Relaxed structures from a DFT study of these cases:
- tetrakis(dimethylamido)hafnium adsorbed on a full inhibitor layer of bis(dimethylamino)dimethylsilane (bound by SiMe2(NMe2)2 + H* → SiC4H12N* + C2H7N; 1.4 per nm²) on Cu2O(100) with 5.6 bridging OH per nm² (a model of copper's native oxide)
- the reaction O-H* + Hf(NMe2)4 → O-Hf(NMe2)3* + HNMe2 (Hf(NMe2)4 = tetrakis(dimethylamido)hafnium) at a full inhibitor layer of bis(dimethylamino)dimethylsilane (bound by SiMe2(NMe2)2 + H* → SiC4H12N* + C2H7N; 1.4 per nm²) on Cu2O(100) with 5.6 bridging OH per nm² (a model of copper's native oxide)
- the reaction O-[C4H12NSi]* + Hf(NMe2)4 → O-Hf(NMe2)3* + [C4H12NSi]NMe2 (Hf(NMe2)4 = tetrakis(dimethylamido)hafnium) at a full inhibitor layer of bis(dimethylamino)dimethylsilane (bound by SiMe2(NMe2)2 + H* → SiC4H12N* + C2H7N; 1.4 per nm²) on Cu2O(100) with 5.6 bridging OH per nm² (a model of copper's native oxide)
- the reaction Hf(NMe2)4 → Hf(NMe2)3* + NMe2* (Hf(NMe2)4 = tetrakis(dimethylamido)hafnium) at a full inhibitor layer of bis(dimethylamino)dimethylsilane (bound by SiMe2(NMe2)2 + H* → SiC4H12N* + C2H7N; 1.4 per nm²) on Cu2O(100) with 5.6 bridging OH per nm² (a model of copper's native oxide)
- tetrakis(dimethylamido)hafnium adsorbed on a full inhibitor layer of bis(dimethylamino)dimethylsilane (bound by SiMe2(NMe2)2 + H* → SiC4H12N* + C2H7N; 1.4 per nm²), less one molecule per cell, on Cu2O(100) with 5.6 bridging OH per nm² (a model of copper's native oxide)
- the reaction O-H* + Hf(NMe2)4 → O-Hf(NMe2)3* + HNMe2 (Hf(NMe2)4 = tetrakis(dimethylamido)hafnium) at a full inhibitor layer of bis(dimethylamino)dimethylsilane (bound by SiMe2(NMe2)2 + H* → SiC4H12N* + C2H7N; 1.4 per nm²), less one molecule per cell, on Cu2O(100) with 5.6 bridging OH per nm² (a model of copper's native oxide)
- the reaction Hf(NMe2)4 → Hf(NMe2)3* + NMe2* (Hf(NMe2)4 = tetrakis(dimethylamido)hafnium) at a full inhibitor layer of bis(dimethylamino)dimethylsilane (bound by SiMe2(NMe2)2 + H* → SiC4H12N* + C2H7N; 1.4 per nm²), less one molecule per cell, on Cu2O(100) with 5.6 bridging OH per nm² (a model of copper's native oxide)
- the reaction O-[C4H12NSi]* + Hf(NMe2)4 → O-Hf(NMe2)3* + [C4H12NSi]NMe2 (Hf(NMe2)4 = tetrakis(dimethylamido)hafnium) at a full inhibitor layer of bis(dimethylamino)dimethylsilane (bound by SiMe2(NMe2)2 + H* → SiC4H12N* + C2H7N; 1.4 per nm²), less one molecule per cell, on Cu2O(100) with 5.6 bridging OH per nm² (a model of copper's native oxide)

They can include metastable forms and reference structures, such as a clean host or a free molecule. Learned potentials proposed many of the starting structures, and made any amorphous part.

A slab (C16Cu64H62HfN6O40Si2), relaxed in r2SCAN+rVV10 with the first 56 atoms held:
191
Lattice="11.9648 0 0 0 11.9648 0 0 0 30" pbc="T T F"
H 2.984 0.804 6.008
H 8.967 0.816 6.012
H 5.975 3.802 6.002
H 11.955 3.81 6.005
H 2.991 6.791 6.003
H 8.97 6.787 6
H 5.982 9.79 6.003
H 11.963 9.783 6.015
O 5.976 2.989 6.521
O 11.957 2.994 6.521
O 2.989 5.976 6.522
O 8.971 5.975 6.521
O 5.98 8.975 6.521
O 11.962 8.967 6.53
O 2.984 11.954 6.526
O 8.966 11.963 6.525
Cu 1.565 0.014 7.71
Cu 4.402 0.014 7.711
Cu 7.549 0.019 7.712
Cu 10.384 0.017 7.71
Cu 1.411 3.013 7.706
Cu 4.558 3.011 7.706
Cu 7.394 3.013 7.707
Cu 10.54 3.014 7.707
Cu 1.57 6.001 7.707
Cu 4.406 5.999 7.709
Cu 7.552 5.999 7.706
Cu 10.388 6.001 7.708
Cu 1.416 8.988 7.714
Cu 4.563 8.997 7.707
Cu 7.397 8.995 7.708
Cu 10.542 8.988 7.713
O 5.975 0.001 8.656
O 2.984 2.989 8.651
O 8.967 2.991 8.653
O 5.98 5.982 8.652
O 11.962 5.983 8.652
O 2.992 8.972 8.655
O 8.968 8.971 8.656
O 11.957 11.963 8.655
Cu 2.983 1.487 9.713
Cu 5.978 1.505 9.71
Cu 8.969 1.488 9.714
Cu 11.959 1.503 9.708
Cu 2.985 4.491 9.708
Cu 5.98 4.481 9.716
Cu 8.97 4.493 9.71
Cu 11.96 4.482 9.714
Cu 2.989 7.469 9.715
Cu 5.978 7.486 9.708
Cu 8.969 7.469 9.718
Cu 11.961 7.485 9.71
Cu 2.986 10.476 9.71
Cu 5.977 10.463 9.717
Cu 8.969 10.476 9.71
Cu 11.958 10.46 9.715
O 8.948 0 10.799
O 0.001 2.988 10.789
O 5.97 2.992 10.792
O 2.983 5.974 10.78
O 9.065 5.977 10.782
O 0.011 8.969 10.798
O 5.94 8.974 10.783
O 2.956 11.959 10.798
Cu 4.504 5.981 11.806
Cu 7.555 5.99 11.818
Cu 7.461 9.015 11.81
Cu 4.432 0.033 11.901
Cu 7.453 0.058 11.883
Cu 1.487 2.953 11.87
Cu 4.484 2.961 11.876
Cu 7.462 3.001 11.867
Cu 10.476 2.965 11.866
Cu 1.533 5.979 11.899
Cu 10.557 5.982 11.863
Cu 1.473 8.909 11.912
Cu 4.464 8.959 11.878
Cu 10.472 8.995 11.856
Cu 1.462 11.891 11.879
Cu 10.443 11.928 11.879
O 6.028 6.007 12.825
O 2.983 2.903 12.937
O 8.968 2.973 12.918
O 8.948 9.045 12.885
O 5.942 0.132 12.95
O 0.06 6.013 12.978
O 2.983 8.882 12.962
O 11.935 11.839 12.963
Cu 9.024 7.405 13.737
Cu 0.009 4.391 13.847
Cu 6.005 4.442 13.78
Cu 3.082 4.498 13.846
Cu 6.112 7.578 13.773
Cu 6.102 10.483 13.808
Cu 8.961 10.634 13.83
Cu 2.844 1.338 13.894
Cu 8.967 1.43 13.906
Cu 11.935 1.485 13.854
Cu 5.999 1.686 13.937
Cu 9.111 4.542 13.854
Cu 3.206 7.319 13.904
Cu 11.771 7.62 13.857
Cu 2.798 10.471 13.857
Cu 11.773 10.327 14.012
O 6.199 9.015 14.931
O 11.923 2.942 15.002
O 3.246 5.885 15.047
O 9.139 6.007 14.954
O 2.561 11.876 15.026
O 8.962 0.028 15.114
O 6.037 3.137 15.083
O 11.6 8.915 15.199
H 7.056 9.028 15.378
H 0.774 2.916 15.518
H 4.081 5.722 15.547
H 9.973 6.129 15.463
H 9.819 0.045 15.562
H 3.886 9.588 15.772
H 3.12 11.763 15.82
H 7.183 5.669 16.134
H 1.178 6.857 16.06
H 5.58 11.484 16.154
H 8.559 8.095 16.275
H 3.153 3.041 16.39
H 8.873 9.848 16.411
H 3.999 1.511 16.604
Si 5.569 3.389 16.633
H 0.626 5.263 16.556
H 1.333 0.996 16.733
H 6.164 7.007 16.675
Si 10.958 8.532 16.656
C 0.595 6.328 16.817
N 11.178 6.801 16.85
C 9.125 8.861 16.813
N 5.281 5.107 16.883
C 6.458 5.973 16.892
C 3.707 9.579 16.858
C 3.947 2.542 16.957
H 2.653 9.321 17.003
C 5.402 11.249 17.217
H 4.334 8.77 17.259
H 11.668 0.805 17.392
H 7.245 1.771 17.473
H 7.85 3.419 17.539
H 6.101 10.441 17.479
N 4.019 10.864 17.468
C 0.713 1.197 17.608
H 0.597 2.287 17.722
C 6.966 2.8 17.715
H 10.443 5.027 17.697
H 0.019 10.535 17.714
H 5.661 0.169 17.802
H 1.098 6.453 17.79
H 4.088 6.548 17.833
H 3.438 4.912 17.896
C 4.357 5.493 17.95
H 6.962 5.965 17.872
C 10.421 6.107 17.887
H 9.379 6.423 17.88
H 8.811 8.842 17.861
H 3.664 2.522 18.011
C 11.868 9.481 17.975
H 0.901 9.066 18.126
N 1.275 0.601 18.797
H 6.722 2.851 18.78
H 10.836 6.276 18.894
H 11.352 9.432 18.938
H 4.797 5.37 18.952
H 2.869 8.36 19.121
Hf 2.984 11.509 19.131
H 11.382 0.27 19.766
C 0.386 0.767 19.932
H 0.181 1.83 20.131
N 4.139 0.837 20.181
C 2.668 8.559 20.176
H 6.257 0.873 20.311
H 2.936 2.542 20.309
H 4.677 2.878 20.323
H 5.53 11.226 20.322
H 1.689 8.115 20.416
N 2.705 9.977 20.461
C 5.393 0.293 20.667
C 3.901 2.175 20.665
H 0.821 0.339 20.842
H 3.424 8.012 20.76
H 5.432 0.277 21.767
H 3.897 2.215 21.765
C 2.514 10.224 21.876
H 2.621 11.288 22.104
H 1.519 9.902 22.221
H 3.257 9.683 22.482

A slab (C16Cu64H62HfN6O40Si2), relaxed in r2SCAN+rVV10 with the first 56 atoms held:
191
Lattice="11.9648 0 0 0 11.9648 0 0 0 30" pbc="T T F"
H 2.984 0.804 6.008
H 8.967 0.816 6.012
H 5.975 3.802 6.002
H 11.955 3.81 6.005
H 2.991 6.791 6.003
H 8.97 6.787 6
H 5.982 9.79 6.003
H 11.963 9.783 6.015
O 5.976 2.989 6.521
O 11.957 2.994 6.521
O 2.989 5.976 6.522
O 8.971 5.975 6.521
O 5.98 8.975 6.521
O 11.962 8.967 6.53
O 2.984 11.954 6.526
O 8.966 11.963 6.525
Cu 1.565 0.014 7.71
Cu 4.402 0.014 7.711
Cu 7.549 0.019 7.712
Cu 10.384 0.017 7.71
Cu 1.411 3.013 7.706
Cu 4.558 3.011 7.706
Cu 7.394 3.013 7.707
Cu 10.54 3.014 7.707
Cu 1.57 6.001 7.707
Cu 4.406 5.999 7.709
Cu 7.552 5.999 7.706
Cu 10.388 6.001 7.708
Cu 1.416 8.988 7.714
Cu 4.563 8.997 7.707
Cu 7.397 8.995 7.708
Cu 10.542 8.988 7.713
O 5.975 0.001 8.656
O 2.984 2.989 8.651
O 8.967 2.991 8.653
O 5.98 5.982 8.652
O 11.962 5.983 8.652
O 2.992 8.972 8.655
O 8.968 8.971 8.656
O 11.957 11.963 8.655
Cu 2.983 1.487 9.713
Cu 5.978 1.505 9.71
Cu 8.969 1.488 9.714
Cu 11.959 1.503 9.708
Cu 2.985 4.491 9.708
Cu 5.98 4.481 9.716
Cu 8.97 4.493 9.71
Cu 11.96 4.482 9.714
Cu 2.989 7.469 9.715
Cu 5.978 7.486 9.708
Cu 8.969 7.469 9.718
Cu 11.961 7.485 9.71
Cu 2.986 10.476 9.71
Cu 5.977 10.463 9.717
Cu 8.969 10.476 9.71
Cu 11.958 10.46 9.715
O 8.944 0.002 10.798
O 5.967 2.993 10.799
O 11.959 2.986 10.795
O 2.984 5.975 10.776
O 9.024 5.978 10.783
O 0.034 8.969 10.791
O 5.923 8.975 10.782
O 2.996 11.957 10.798
Cu 10.523 5.934 11.848
Cu 4.488 5.99 11.818
Cu 7.517 5.999 11.825
Cu 7.455 9.027 11.79
Cu 10.47 8.999 11.806
Cu 4.469 0.042 11.902
Cu 7.453 0.087 11.886
Cu 1.483 2.911 11.878
Cu 4.477 2.949 11.884
Cu 7.45 3.031 11.892
Cu 10.467 2.987 11.878
Cu 1.524 5.925 11.873
Cu 1.486 8.919 11.916
Cu 4.463 8.956 11.899
Cu 1.507 11.913 11.878
Cu 10.452 11.957 11.859
O 5.999 6.031 12.847
O 8.957 9.07 12.843
O 8.963 3.036 12.943
O 0.042 5.892 12.938
O 11.96 11.888 12.924
O 5.959 0.169 12.974
O 2.978 2.835 12.953
O 2.981 8.882 12.985
Cu 2.992 4.449 13.841
Cu 5.919 4.462 13.789
Cu 8.983 7.464 13.755
Cu 11.779 7.514 13.769
Cu 6.138 7.619 13.759
Cu 6.132 10.514 13.82
Cu 8.944 10.637 13.822
Cu 8.941 1.474 13.9
Cu 11.959 1.483 13.886
Cu 0.025 4.303 13.865
Cu 9.09 4.607 13.888
Cu 3.081 7.31 13.925
Cu 11.761 10.34 13.893
Cu 2.964 1.282 13.953
Cu 5.922 1.721 13.971
Cu 2.919 10.427 13.955
O 6.331 9.045 14.926
O 3.064 5.855 15.037
O 9.064 6.082 14.98
O 11.474 8.88 14.979
O 8.875 0.049 15.074
O 11.958 2.896 15.078
O 5.89 3.177 15.113
O 2.786 11.828 15.134
H 7.248 9.038 15.238
H 9.86 6.268 15.531
H 9.686 0.049 15.598
H 0.829 2.876 15.561
H 3.893 5.717 15.562
H 3.411 11.717 15.872
H 7.023 5.764 16.036
H 0.865 6.18 16.124
H 5.718 11.692 16.131
H 4.273 9.367 16.295
H 5.989 7.115 16.505
H 3.057 3.152 16.553
Si 11.433 8.617 16.596
H 3.885 1.612 16.742
Si 5.473 3.499 16.664
H 1.891 8.341 16.719
H 1.312 0.723 16.779
H 11.718 4.963 16.761
N 5.141 5.217 16.848
C 6.302 6.104 16.783
C 0.141 5.976 16.918
N 11.004 6.94 16.896
H 9.165 9.621 16.911
H 1.44 10.013 17.038
C 3.873 2.647 17.084
C 1.167 8.972 17.244
H 10.464 10.763 17.25
C 5.689 11.594 17.232
C 4.451 9.541 17.366
C 10.15 9.723 17.374
H 7.338 2.059 17.47
H 7.742 3.766 17.539
H 6.584 11.013 17.507
H 5.416 9.069 17.603
H 5.788 0.625 17.661
H 11.765 0.651 17.707
C 0.831 1.037 17.707
H 0.748 2.136 17.708
C 6.941 3.044 17.722
N 4.476 10.956 17.71
H 9.663 5.602 17.8
H 6.822 6.162 17.752
H 3.962 6.678 17.787
H 3.336 5.037 17.932
C 4.249 5.632 17.931
H 0.682 5.991 17.877
C 10.022 6.628 17.932
H 9.16 7.29 17.855
H 3.67 9.029 17.928
H 3.645 2.65 18.151
H 1.274 8.796 18.317
H 10.047 9.546 18.448
H 6.71 3.062 18.791
N 1.569 0.569 18.854
H 4.725 5.551 18.921
H 10.439 6.709 18.947
Hf 3.321 11.616 19.281
C 0.922 0.931 20.103
H 11.891 0.473 20.199
H 0.798 2.02 20.203
N 4.508 0.965 20.298
H 6.057 11.503 20.304
H 6.609 1.21 20.382
H 4.926 3.032 20.441
H 4.968 9.439 20.389
N 2.928 9.961 20.417
H 3.21 2.604 20.483
H 3.865 8.067 20.493
H 1.464 8.457 20.644
H 0.843 10.113 20.587
C 5.821 0.522 20.723
C 4.204 2.283 20.803
C 4.021 9.105 20.826
C 1.669 9.496 20.948
H 1.514 0.595 20.969
H 5.901 0.446 21.818
H 4.231 2.319 21.903
H 4.149 9.083 21.919
H 1.651 9.512 22.049

A slab (C16Cu64H62HfN6O40Si2), relaxed in r2SCAN+rVV10 with the first 56 atoms held:
191
Lattice="11.9648 0 0 0 11.9648 0 0 0 30" pbc="T T F"
H 2.984 0.804 6.008
H 8.967 0.816 6.012
H 5.975 3.802 6.002
H 11.955 3.81 6.005
H 2.991 6.791 6.003
H 8.97 6.787 6
H 5.982 9.79 6.003
H 11.963 9.783 6.015
O 5.976 2.989 6.521
O 11.957 2.994 6.521
O 2.989 5.976 6.522
O 8.971 5.975 6.521
O 5.98 8.975 6.521
O 11.962 8.967 6.53
O 2.984 11.954 6.526
O 8.966 11.963 6.525
Cu 1.565 0.014 7.71
Cu 4.402 0.014 7.711
Cu 7.549 0.019 7.712
Cu 10.384 0.017 7.71
Cu 1.411 3.013 7.706
Cu 4.558 3.011 7.706
Cu 7.394 3.013 7.707
Cu 10.54 3.014 7.707
Cu 1.57 6.001 7.707
Cu 4.406 5.999 7.709
Cu 7.552 5.999 7.706
Cu 10.388 6.001 7.708
Cu 1.416 8.988 7.714
Cu 4.563 8.997 7.707
Cu 7.397 8.995 7.708
Cu 10.542 8.988 7.713
O 5.975 0.001 8.656
O 2.984 2.989 8.651
O 8.967 2.991 8.653
O 5.98 5.982 8.652
O 11.962 5.983 8.652
O 2.992 8.972 8.655
O 8.968 8.971 8.656
O 11.957 11.963 8.655
Cu 2.983 1.487 9.713
Cu 5.978 1.505 9.71
Cu 8.969 1.488 9.714
Cu 11.959 1.503 9.708
Cu 2.985 4.491 9.708
Cu 5.98 4.481 9.716
Cu 8.97 4.493 9.71
Cu 11.96 4.482 9.714
Cu 2.989 7.469 9.715
Cu 5.978 7.486 9.708
Cu 8.969 7.469 9.718
Cu 11.961 7.485 9.71
Cu 2.986 10.476 9.71
Cu 5.977 10.463 9.717
Cu 8.969 10.476 9.71
Cu 11.958 10.46 9.715
O 8.935 0.001 10.796
O 0.009 2.988 10.792
O 5.959 2.992 10.794
O 2.991 5.975 10.779
O 9.061 5.977 10.781
O 0.017 8.969 10.797
O 5.931 8.974 10.784
O 2.964 11.958 10.798
Cu 4.508 5.986 11.806
Cu 7.554 5.993 11.821
Cu 7.455 9.012 11.808
Cu 10.468 8.994 11.841
Cu 4.434 0.032 11.907
Cu 7.442 0.059 11.883
Cu 1.493 2.937 11.881
Cu 4.478 2.945 11.886
Cu 7.453 3.008 11.866
Cu 10.48 2.975 11.866
Cu 1.542 5.961 11.895
Cu 10.556 5.962 11.855
Cu 1.478 8.92 11.915
Cu 4.46 8.972 11.889
Cu 1.467 11.911 11.874
Cu 10.435 11.947 11.866
O 6.029 6.012 12.829
O 8.964 2.994 12.911
O 8.947 9.038 12.875
O 11.929 11.886 12.942
O 5.94 0.128 12.96
O 2.984 2.868 12.959
O 0.065 5.969 12.965
O 2.98 8.906 12.977
Cu 9.032 7.401 13.736
Cu 5.992 4.444 13.777
Cu 3.089 4.476 13.846
Cu 6.114 7.582 13.776
Cu 11.775 7.583 13.818
Cu 6.107 10.476 13.812
Cu 8.959 10.636 13.81
Cu 2.811 1.311 13.929
Cu 8.96 1.447 13.892
Cu 11.931 1.512 13.868
Cu 5.997 1.686 13.939
Cu 0.015 4.369 13.871
Cu 9.119 4.556 13.86
Cu 3.203 7.331 13.9
Cu 2.75 10.477 13.898
Cu 11.775 10.351 13.952
O 6.205 9.013 14.94
O 3.255 5.882 15.026
O 9.163 6.015 14.971
O 8.957 0.036 15.089
O 11.928 2.941 15.051
O 6.016 3.14 15.08
O 11.585 8.917 15.105
O 2.492 11.868 15.082
H 7.066 9.026 15.38
H 9.813 0.054 15.538
H 0.791 2.911 15.549
H 4.089 5.732 15.53
H 10.004 6.138 15.461
H 3.808 9.531 15.846
H 3.056 11.746 15.872
H 7.209 5.651 16.129
H 1.241 6.977 16.08
H 5.497 11.511 16.064
H 8.594 8.123 16.275
H 8.874 9.884 16.393
H 3.143 3.112 16.464
H 3.949 1.553 16.596
Si 5.572 3.396 16.636
H 0.709 5.377 16.577
Si 10.992 8.613 16.601
H 6.207 7.004 16.663
H 1.153 0.982 16.822
C 0.667 6.442 16.839
C 9.157 8.905 16.794
N 5.305 5.115 16.89
C 6.49 5.969 16.888
N 11.248 6.902 16.877
C 3.761 9.549 16.946
C 3.941 2.572 16.986
C 5.382 11.31 17.144
H 2.766 9.203 17.239
H 4.505 8.815 17.289
H 0.321 10.6 17.268
H 7.267 1.768 17.418
H 6.127 10.54 17.395
H 7.866 3.417 17.503
N 4.034 10.877 17.481
H 5.634 0.258 17.685
C 6.988 2.79 17.687
H 11.609 0.984 17.753
C 0.7 1.297 17.765
H 0.7 2.398 17.804
H 10.552 5.131 17.76
H 1.174 6.573 17.809
H 4.127 6.579 17.825
H 8.868 8.887 17.849
C 11.928 9.708 17.789
H 3.461 4.95 17.906
H 7 5.962 17.865
C 10.499 6.214 17.922
H 9.448 6.501 17.895
H 3.691 2.525 18.048
C 4.387 5.522 17.952
H 0.837 9.203 18.209
H 11.311 10.036 18.629
H 6.768 2.819 18.757
N 1.412 0.734 18.886
H 10.895 6.419 18.929
H 4.826 5.406 18.956
Hf 3.035 11.528 19.165
H 4.464 9.029 19.741
H 3.187 7.835 19.975
N 4.378 0.692 20.202
H 11.747 0.7 20.249
C 0.809 1.086 20.156
N 2.585 9.846 20.238
H 5.698 11.017 20.247
H 6.492 0.627 20.29
H 0.768 2.176 20.303
C 3.578 8.797 20.342
H 3.309 2.487 20.388
H 5.068 2.684 20.378
C 5.61 0.07 20.642
C 4.246 2.035 20.719
H 0.944 8.581 20.656
H 0.645 10.305 20.898
H 1.389 0.675 20.996
C 1.401 9.523 20.999
H 3.911 8.641 21.38
H 5.674 0.006 21.738
H 4.261 2.054 21.82
H 1.623 9.403 22.071

A slab (C8Cu64H38N2O40Si2), relaxed in r2SCAN+rVV10 with the first 56 atoms held:
154
Lattice="11.9648 0 0 0 11.9648 0 0 0 27.5" pbc="T T F"
H 2.984 0.804 6.008
H 8.967 0.816 6.012
H 5.975 3.802 6.002
H 11.955 3.81 6.005
H 2.991 6.791 6.003
H 8.97 6.787 6
H 5.982 9.79 6.003
H 11.963 9.783 6.015
O 5.976 2.989 6.521
O 11.957 2.994 6.521
O 2.989 5.976 6.522
O 8.971 5.975 6.521
O 5.98 8.975 6.521
O 11.962 8.967 6.53
O 2.984 11.954 6.526
O 8.966 11.963 6.525
Cu 1.565 0.014 7.71
Cu 4.402 0.014 7.711
Cu 7.549 0.019 7.711
Cu 10.384 0.017 7.71
Cu 1.411 3.013 7.706
Cu 4.558 3.011 7.706
Cu 7.394 3.013 7.707
Cu 10.54 3.014 7.707
Cu 1.57 6.001 7.706
Cu 4.406 5.999 7.708
Cu 7.552 5.999 7.706
Cu 10.388 6.001 7.708
Cu 1.416 8.988 7.714
Cu 4.563 8.997 7.706
Cu 7.397 8.995 7.708
Cu 10.542 8.988 7.713
O 5.975 0.001 8.656
O 2.984 2.989 8.651
O 8.967 2.991 8.653
O 5.98 5.982 8.652
O 11.962 5.983 8.652
O 2.992 8.972 8.655
O 8.968 8.971 8.656
O 11.957 11.963 8.655
Cu 2.983 1.487 9.713
Cu 5.978 1.505 9.71
Cu 8.969 1.488 9.714
Cu 11.959 1.503 9.708
Cu 2.985 4.491 9.708
Cu 5.98 4.481 9.716
Cu 8.97 4.493 9.71
Cu 11.96 4.482 9.714
Cu 2.989 7.469 9.715
Cu 5.978 7.486 9.708
Cu 8.969 7.469 9.718
Cu 11.961 7.485 9.71
Cu 2.986 10.476 9.71
Cu 5.977 10.463 9.717
Cu 8.969 10.476 9.71
Cu 11.958 10.46 9.715
O 8.989 0.001 10.793
O 5.987 2.991 10.788
O 11.934 2.987 10.786
O 3.011 5.975 10.785
O 9.032 5.977 10.785
O 0.018 8.969 10.8
O 5.896 8.974 10.79
O 2.964 11.959 10.793
Cu 1.467 2.963 11.845
Cu 4.481 2.968 11.838
Cu 4.52 6.024 11.834
Cu 7.536 6.037 11.841
Cu 7.416 9.009 11.822
Cu 10.458 8.986 11.832
Cu 7.488 0.013 11.861
Cu 7.473 3.023 11.868
Cu 10.459 2.995 11.882
Cu 1.542 5.958 11.881
Cu 10.529 5.964 11.855
Cu 1.463 8.914 11.939
Cu 4.427 8.95 11.907
Cu 1.491 11.905 11.893
Cu 10.479 11.944 11.879
Cu 4.461 11.957 11.862
O 5.974 0.025 12.909
O 2.975 2.923 12.889
O 8.961 3.034 12.945
O 0.053 5.959 12.942
O 6.03 6.107 12.88
O 8.928 9.037 12.859
O 2.954 8.881 13.018
O 0.001 11.875 12.971
Cu 5.999 4.493 13.748
Cu 5.985 1.602 13.844
Cu 3.097 4.486 13.844
Cu 8.982 7.434 13.776
Cu 11.75 7.567 13.802
Cu 8.961 10.618 13.812
Cu 2.963 1.363 13.859
Cu 0.024 1.505 13.881
Cu 8.968 1.458 13.878
Cu 0.032 4.363 13.858
Cu 9.08 4.607 13.886
Cu 3.223 7.315 13.948
Cu 6.048 7.664 13.867
Cu 6.013 10.447 13.897
Cu 2.977 10.476 13.92
Cu 11.773 10.334 13.957
O 5.944 3.082 14.93
O 9.085 6.056 15.016
O 8.984 0.037 15.063
O 0.044 2.939 15.05
O 3.277 5.853 15.064
O 11.567 8.898 15.091
O 6.031 9.051 15.103
O 2.908 11.925 15.064
H 9.847 0.052 15.499
H 0.893 2.93 15.511
H 4.107 5.656 15.547
H 9.925 6.188 15.512
H 6.862 9.073 15.595
H 3.696 11.937 15.622
H 1.176 6.836 15.997
H 7.049 5.883 16.259
H 8.625 8.246 16.405
H 0.565 5.264 16.503
H 8.993 9.984 16.491
Si 5.964 3.282 16.56
H 8.37 3.847 16.622
Si 11.052 8.598 16.618
C 0.594 6.327 16.768
H 3.868 1.99 16.879
H 8.104 2.128 16.912
N 5.322 4.867 16.946
H 5.751 6.93 16.851
N 11.204 6.867 16.852
C 9.249 9.001 16.896
C 6.27 5.979 17.021
H 5.314 0.987 17.077
C 7.726 3.129 17.14
C 4.875 1.964 17.305
H 1.231 9.338 17.589
H 0.06 10.649 17.602
H 1.136 6.424 17.722
H 3.508 4.237 17.818
H 10.458 5.136 17.772
H 3.784 5.977 17.845
C 0.179 9.575 17.768
C 10.457 6.221 17.927
H 9.419 6.553 17.93
C 4.272 5.003 17.951
H 6.763 6.035 18.005
H 9.001 9.006 17.962
H 7.826 3.297 18.216
H 4.79 2.039 18.392
H 11.92 9.372 18.818
H 10.894 6.414 18.919
H 4.661 4.934 18.978
